Relaxed structures from a DFT study of the reaction O-H* + SiMe3(NMe2) → O-SiMe3* + HNMe2 (first ligand exchange) on dried amorphous SiO2, with strained, exposed Si and 1.4 free OH per nm²

They can include metastable forms and reference structures, such as a clean host or a free molecule. Learned potentials proposed many of the starting structures, and made any amorphous part.

A slab (C3H16O58Si30), relaxed in r2SCAN+rVV10 with the first 34 atoms held:
107
Lattice="12.0481 0 0 -0.1842 12.0409 0 0 0 27.5" pbc="T T F"
H 6.495 8.504 6
H 1.397 2.37 6.221
H 5.891 4.253 6.189
H 11.44 11.547 6.236
O 0.269 11.59 6.618
O 0.771 2.226 6.933
O 8.161 3.645 7.092
H 10.634 4.226 7.212
Si 6.606 3.958 7.436
Si 6.571 8.685 7.449
Si 0.771 0.764 7.654
O 7.192 10.182 7.744
H 2.94 4.14 7.884
Si 9.444 3.98 8.027
O 5.941 2.668 8.148
O 7.549 7.546 8.092
O 5.076 8.57 8.086
O 2.237 0.405 8.21
O 6.488 5.182 8.481
O 9.145 0.083 8.704
O 11.695 0.874 8.784
O 9.067 5.368 8.81
O 3.884 10.753 8.875
O 9.703 2.679 8.951
Si 7.654 6.183 8.968
Si 7.948 10.878 9
Si 3.326 0.06 9.346
Si 10.2 1.178 9.301
Si 4.285 9.267 9.312
O 8.806 9.659 9.647
O 2.968 8.441 9.835
O 6.863 11.426 10.101
O 5.329 9.28 10.562
O 2.308 11.819 10.685
Si 2.979 4.295 9.355
O 3.072 5.887 9.524
Si 5.342 2.506 9.635
O 4.484 1.142 9.652
O 4.334 3.697 10.006
O 1.745 3.644 10.208
O 6.593 2.647 10.649
O 7.398 6.4 10.555
Si 2.862 7.041 10.605
O 10.471 1.078 10.868
O 1.407 6.795 11.278
Si 9.109 9.523 11.277
O 9.174 3.245 11.542
O 4.094 7.126 11.67
O 10.525 10.165 11.722
Si 7.072 11.623 11.681
O 8.122 0.936 11.848
Si 7.739 2.515 11.756
Si 1.373 3.325 11.767
O 9.015 7.994 11.786
Si 10.46 2.297 11.922
O 11.814 3.161 11.887
Si 7.741 7.004 12.02
Si 5.053 8.422 11.955
O 7.953 10.336 12.083
Si 2.028 0.294 12.16
O 2.094 1.934 12.229
O 6.452 7.863 12.522
O 0.311 11.913 12.493
O 5.794 11.933 12.64
O 1.79 4.628 12.682
Si 1.212 6.167 12.766
O 4.32 9.39 13.017
Si 11.339 10.755 13.003
O 7.227 2.959 13.196
O 8.072 5.892 13.153
O 10.214 1.591 13.335
O 2.821 11.638 13.252
O 11.749 6.114 13.356
O 0.227 9.553 13.551
O 1.947 7.313 13.684
Si 3.609 10.441 14.022
O 10.262 11.321 14.139
Si 9.337 0.51 14.224
H 4.531 6.244 14.187
Si 6.263 0.083 14.275
O 7.696 11.713 14.305
Si 1.203 8.582 14.415
Si 7.556 2.632 14.755
Si 8.272 5.69 14.771
H 4.94 4.677 14.887
O 2.47 9.565 14.868
O 4.848 11.189 14.858
O 6.268 1.574 14.997
Si 11.417 6.353 14.954
C 4.623 5.696 15.127
O 9.814 6.128 15.116
O 8.835 1.724 15.255
O 7.881 4.148 15.278
O 0.097 7.788 15.368
H 3.623 5.629 15.562
O 7.297 6.658 15.587
H 5.395 8.885 15.778
O 0.136 5.266 15.886
H 11.775 4.404 15.985
Si 5.8 6.529 16.306
C 5.29 8.273 16.675
H 4.255 8.342 17.015
H 5.93 8.714 17.443
H 6.25 4.501 17.664
C 5.969 5.535 17.871
H 5.025 5.519 18.421
H 6.729 5.965 18.527

A slab (C3H16O58Si30), relaxed in r2SCAN+rVV10 with the first 34 atoms held:
107
Lattice="12.0481 0 0 -0.1842 12.0409 0 0 0 27.5" pbc="T T F"
H 6.495 8.504 6
H 1.397 2.37 6.221
H 5.891 4.253 6.189
H 11.44 11.547 6.236
O 0.269 11.59 6.618
O 0.771 2.226 6.933
O 8.161 3.645 7.092
H 10.634 4.226 7.212
Si 6.606 3.958 7.436
Si 6.571 8.685 7.449
Si 0.771 0.764 7.654
O 7.192 10.182 7.744
H 2.94 4.14 7.884
Si 9.444 3.98 8.027
O 5.941 2.668 8.148
O 7.549 7.546 8.092
O 5.076 8.57 8.086
O 2.237 0.405 8.21
O 6.488 5.182 8.481
O 9.145 0.083 8.704
O 11.695 0.874 8.784
O 9.067 5.368 8.81
O 3.884 10.753 8.875
O 9.703 2.679 8.951
Si 7.654 6.183 8.968
Si 7.948 10.878 9
Si 3.326 0.06 9.346
Si 10.2 1.178 9.301
Si 4.285 9.267 9.312
O 8.806 9.659 9.647
O 2.968 8.441 9.835
O 6.863 11.426 10.101
O 5.329 9.28 10.562
O 2.308 11.819 10.685
Si 2.98 4.295 9.355
O 3.083 5.887 9.516
Si 5.34 2.504 9.634
O 4.486 1.14 9.651
O 4.333 3.694 10.007
O 1.744 3.649 10.208
O 6.594 2.639 10.644
O 7.396 6.402 10.554
Si 2.87 7.039 10.601
O 10.459 1.073 10.869
O 1.413 6.792 11.265
Si 9.112 9.528 11.276
O 9.168 3.244 11.54
O 4.102 7.12 11.665
O 10.527 10.171 11.722
Si 7.067 11.621 11.682
Si 7.732 2.518 11.758
Si 1.371 3.324 11.766
O 9.018 7.998 11.784
O 8.109 0.938 11.871
Si 10.455 2.296 11.92
O 11.811 3.152 11.879
Si 7.745 7.007 12.014
Si 5.053 8.419 11.956
O 7.956 10.339 12.085
Si 2.029 0.295 12.162
O 2.1 1.935 12.222
O 6.46 7.87 12.525
O 0.31 11.921 12.495
O 5.787 11.917 12.642
O 1.78 4.628 12.681
Si 1.202 6.169 12.752
O 4.315 9.384 13.013
Si 11.336 10.764 13.007
O 8.083 5.901 13.15
O 7.212 2.984 13.188
O 10.206 1.592 13.332
O 11.729 6.132 13.314
O 2.821 11.634 13.254
O 0.224 9.563 13.557
O 1.937 7.307 13.678
Si 3.603 10.43 14.023
O 10.249 11.327 14.136
Si 9.321 0.516 14.22
Si 6.253 0.076 14.276
O 7.686 11.704 14.322
Si 1.19 8.574 14.414
Si 7.526 2.65 14.748
H 0.043 2.263 14.843
Si 8.274 5.686 14.769
Si 11.424 6.324 14.924
O 2.465 9.553 14.867
O 4.848 11.167 14.865
O 6.247 1.576 14.977
H 1.757 2.619 15.099
O 9.815 6.13 15.117
O 8.807 1.74 15.236
O 7.846 4.167 15.28
O 0.073 7.779 15.352
H 7.289 7.572 15.459
C 0.807 2.435 15.605
O 7.254 6.625 15.604
O 0.147 5.195 15.743
H 0.914 1.514 16.184
Si 0.349 3.865 16.706
H 9.993 3.322 16.912
H 2.657 4.469 17.343
C 10.802 3.551 17.607
C 1.732 4.26 17.883
H 10.508 4.422 18.198
H 10.9 2.704 18.291
H 1.495 5.138 18.489
H 1.925 3.427 18.564
